Relaxed structures: SrLaAg2Ge2

In SrLaAg2Ge2, every Ge atom was replaced by Si, Ga or Sn. Each began in the structure of SrLaAg2Ge2, and the atoms and the lattice relaxed within its symmetry.

SrLaAg2Ge2 (P-3m1), relaxed in PBEsol (our DFT code) (doubtful: it relaxed to a cell whose proportions differ from the given one's by over 8%):
{"group": "P-3m1", "cell": {"a": 4.544, "c": 7.981}, "sites": [["Ag", "2d", "1/3", "2/3", 0.256], ["Ge", "2d", "1/3", "2/3", 0.7212], ["La", "1b", 0, 0, 0.5], ["Sr", "1a", 0, 0, 0]]}

SrLaAg2Ge2 (P-3m1), relaxed in MS-PBEl (VASP):
{"group": "P-3m1", "cell": {"a": 4.459, "c": 8.77}, "sites": [["Ag", "2d", "1/3", "2/3", 0.2548], ["Ge", "2d", "1/3", "2/3", 0.7335], ["La", "1b", 0, 0, 0.5], ["Sr", "1a", 0, 0, 0]]}

SrLaAg2Ge2 (P-3m1), relaxed in HSE06 (our DFT code):
{"group": "P-3m1", "cell": {"a": 4.602, "c": 8.147}, "sites": [["Ag", "2d", "1/3", "2/3", 0.2551], ["Ge", "2d", "1/3", "2/3", 0.7205], ["La", "1b", 0, 0, 0.5], ["Sr", "1a", 0, 0, 0]]}

SrLaAg2Ge2 (P-3m1), relaxed in vdW-DF-cx (SIESTA) (doubtful: it relaxed to a cell whose proportions differ from the given one's by over 8%):
{"group": "P-3m1", "cell": {"a": 4.578, "c": 7.957}, "sites": [["Ag", "2d", "1/3", "2/3", 0.2533], ["Ge", "2d", "1/3", "2/3", 0.726], ["La", "1b", 0, 0, 0.5], ["Sr", "1a", 0, 0, 0]]}

SrLaAg2Si2 (P-3m1), relaxed in MS-PBEl (VASP):
{"group": "P-3m1", "cell": {"a": 4.4, "c": 8.796}, "sites": [["Ag", "2d", "1/3", "2/3", 0.2556], ["La", "1b", 0, 0, 0.5], ["Si", "2d", "1/3", "2/3", 0.7325], ["Sr", "1a", 0, 0, 0]]}

SrLaAg2Ga2 (P-3m1), relaxed in r2SCAN (our DFT code):
{"group": "P-3m1", "cell": {"a": 4.653, "c": 8.088}, "sites": [["Ag", "2d", "1/3", "2/3", 0.2651], ["Ga", "2d", "1/3", "2/3", 0.7243], ["La", "1b", 0, 0, 0.5], ["Sr", "1a", 0, 0, 0]]}

SrLaAg2Ga2 (P-3m1), relaxed in r2SCAN+SOC (our DFT code):
{"group": "P-3m1", "cell": {"a": 4.656, "c": 8.057}, "sites": [["Ag", "2d", "1/3", "2/3", 0.2656], ["Ga", "2d", "1/3", "2/3", 0.7243], ["La", "1b", 0, 0, 0.5], ["Sr", "1a", 0, 0, 0]]}

SrLaAg2Ga2 (P-3m1), relaxed in MS-PBEl (VASP):
{"group": "P-3m1", "cell": {"a": 4.628, "c": 8.269}, "sites": [["Ag", "2d", "1/3", "2/3", 0.2679], ["Ga", "2d", "1/3", "2/3", 0.7214], ["La", "1b", 0, 0, 0.5], ["Sr", "1a", 0, 0, 0]]}

SrLaAg2Ga2 (P-3m1), relaxed in HSE06 (our DFT code) (doubtful: it relaxed to a cell whose proportions differ from the given one's by over 8%):
{"group": "P-3m1", "cell": {"a": 4.782, "c": 7.696}, "sites": [["Ag", "2d", "1/3", "2/3", 0.2765], ["Ga", "2d", "1/3", "2/3", 0.7126], ["La", "1b", 0, 0, 0.5], ["Sr", "1a", 0, 0, 0]]}

SrLaAg2Sn2 (P-3m1), unstable to distortion according to a learned potential, relaxed in MS-PBEl (VASP):
{"group": "P-3m1", "cell": {"a": 4.85, "c": 8.148}, "sites": [["Ag", "2d", "1/3", "2/3", 0.2719], ["La", "1b", 0, 0, 0.5], ["Sn", "2d", "1/3", "2/3", 0.7186], ["Sr", "1a", 0, 0, 0]]}

SrLaAg2Sn2 (P-3m1), unstable to distortion according to a learned potential, relaxed in HSE06 (our DFT code):
{"group": "P-3m1", "cell": {"a": 4.856, "c": 8.215}, "sites": [["Ag", "2d", "1/3", "2/3", 0.2638], ["La", "1b", 0, 0, 0.5], ["Sn", "2d", "1/3", "2/3", 0.7229], ["Sr", "1a", 0, 0, 0]]}

SrLaAg2Sn2 (P-3m1), unstable to distortion according to a learned potential, relaxed in vdW-DF-cx (SIESTA):
{"group": "P-3m1", "cell": {"a": 4.842, "c": 7.876}, "sites": [["Ag", "2d", "1/3", "2/3", 0.2642], ["La", "1b", 0, 0, 0.5], ["Sn", "2d", "1/3", "2/3", 0.7283], ["Sr", "1a", 0, 0, 0]]}

SrLaAg2Si2 (P-3m1), held on the lattice of SrLaAg2Ge2, relaxed in r2SCAN (our DFT code):
{"group": "P-3m1", "cell": {"a": 4.491, "c": 8.589}, "sites": [["Ag", "2d", "1/3", "2/3", 0.2528], ["La", "1b", 0, 0, 0.5], ["Si", "2d", "1/3", "2/3", 0.7324], ["Sr", "1a", 0, 0, 0]]}

SrLaAg2Si2 (P-3m1), held on the lattice of SrLaAg2Ge2, relaxed in PBEsol (our DFT code) (doubtful: it relaxed to a cell whose proportions differ from the given one's by over 8%):
{"group": "P-3m1", "cell": {"a": 4.544, "c": 7.982}, "sites": [["Ag", "2d", "1/3", "2/3", 0.2592], ["La", "1b", 0, 0, 0.5], ["Si", "2d", "1/3", "2/3", 0.7214], ["Sr", "1a", 0, 0, 0]]}

SrLaAg2Si2 (P-3m1), held on the lattice of SrLaAg2Ge2, relaxed in r2SCAN+SOC (our DFT code):
{"group": "P-3m1", "cell": {"a": 4.489, "c": 8.589}, "sites": [["Ag", "2d", "1/3", "2/3", 0.2528], ["La", "1b", 0, 0, 0.5], ["Si", "2d", "1/3", "2/3", 0.7324], ["Sr", "1a", 0, 0, 0]]}

SrLaAg2Si2 (P-3m1), held on the lattice of SrLaAg2Ge2, relaxed in MS-PBEl (VASP):
{"group": "P-3m1", "cell": {"a": 4.481, "c": 8.68}, "sites": [["Ag", "2d", "1/3", "2/3", 0.2567], ["La", "1b", 0, 0, 0.5], ["Si", "2d", "1/3", "2/3", 0.731], ["Sr", "1a", 0, 0, 0]]}

SrLaAg2Si2 (P-3m1), held on the lattice of SrLaAg2Ge2, relaxed in HSE06 (our DFT code):
{"group": "P-3m1", "cell": {"a": 4.601, "c": 8.149}, "sites": [["Ag", "2d", "1/3", "2/3", 0.2583], ["La", "1b", 0, 0, 0.5], ["Si", "2d", "1/3", "2/3", 0.7206], ["Sr", "1a", 0, 0, 0]]}
